Relaxed structures: P-31m Ta2N(0001) on Fd-3m ZrW2(111)

1 cell of Ta2N(0001) on 1 of ZrW2(111), with [2-1-10] along [10-1]; the film is strained by +1.9% and +1.9% in the plane and −2.0% along its normal. The learned potential PET-MAD placed the film on the substrate, for up to three pairs of terminations. DFT then relaxed up to 6 Å on each side of the interface, with the rest of the substrate held and the rest of the film rigid, and the same atoms of each slab alone.

The interface (9 N, 18 Ta, 12 W and 6 Zr atoms), relaxed in r2SCAN+rVV10:
45
Lattice="5.3788 0 0 -2.6894 4.6582 0 0 0 40.32" pbc="T T F"
Zr 2.7 1.557 6.952
W 0.01 0.001 7.449
Zr 0.014 3.105 7.936
W 1.354 0.778 9.524
W 4.036 0.78 9.528
W 2.696 3.099 9.527
Zr 0.003 3.104 11.186
W 2.692 1.552 11.725
Zr 0 0 12.284
W 2.689 0 13.925
W -1.344 2.33 13.925
W 1.346 2.329 13.922
Zr 0.001 0.004 15.593
W 0.004 3.114 16.119
Zr 2.688 1.558 16.695
W 0.007 1.545 18.282
W -1.357 3.884 18.324
W 1.35 3.895 18.322
Ta 2.673 1.562 19.964
Ta 5.284 0.02 20.633
Ta -0.087 3.067 20.655
N 4.103 1.545 21.697
Ta 3.15 0.026 22.856
Ta 3.143 3.066 22.854
Ta 0.475 1.542 22.986
N 1.377 3.128 24.138
N -1.31 4.612 24.137
Ta 2.281 1.542 25.353
Ta -0.435 3.101 25.357
Ta 2.257 4.638 25.357
N 4.064 1.542 26.556
Ta 0.483 1.542 27.746
Ta 3.166 3.103 27.744
Ta 0.473 4.642 27.746
N 1.376 3.096 28.968
N -1.315 4.65 28.971
Ta 2.272 1.54 30.184
Ta -0.415 3.098 30.182
Ta 2.273 4.644 30.183
N 4.067 1.546 31.361
Ta 0.526 1.539 32.55
Ta 3.142 3.143 32.551
Ta 0.457 4.607 32.55
N 1.374 3.091 33.441
N -1.309 4.645 33.443

The strained slab of P-31m Ta2N(0001) alone (9 N and 18 Ta atoms), relaxed in r2SCAN+rVV10:
27
Lattice="5.3788 0 0 -2.6894 4.6582 0 0 0 25.92" pbc="T T F"
Ta 2.19 1.554 6.513
Ta -0.375 3.156 6.486
Ta 2.334 4.577 6.513
N 4.08 1.557 7.61
Ta 3.193 0.019 8.829
Ta 0.485 1.561 8.832
Ta 3.192 3.104 8.832
N 1.395 0.004 10.05
N 1.389 3.114 10.05
Ta 4.974 0.015 11.278
Ta 2.299 1.56 11.277
Ta -0.401 3.111 11.287
N 4.082 1.56 12.481
Ta 3.181 0.002 13.671
Ta 0.501 1.56 13.671
Ta 3.185 3.121 13.669
N 1.393 0.01 14.896
N 1.394 3.114 14.893
Ta 4.981 0.004 16.108
Ta 2.29 1.558 16.109
Ta -0.396 3.116 16.107
N 4.085 1.564 17.287
Ta 0.545 1.557 18.475
Ta 3.16 3.161 18.476
Ta 0.476 4.625 18.475
N 1.399 0.004 19.368
N 1.393 3.109 19.366
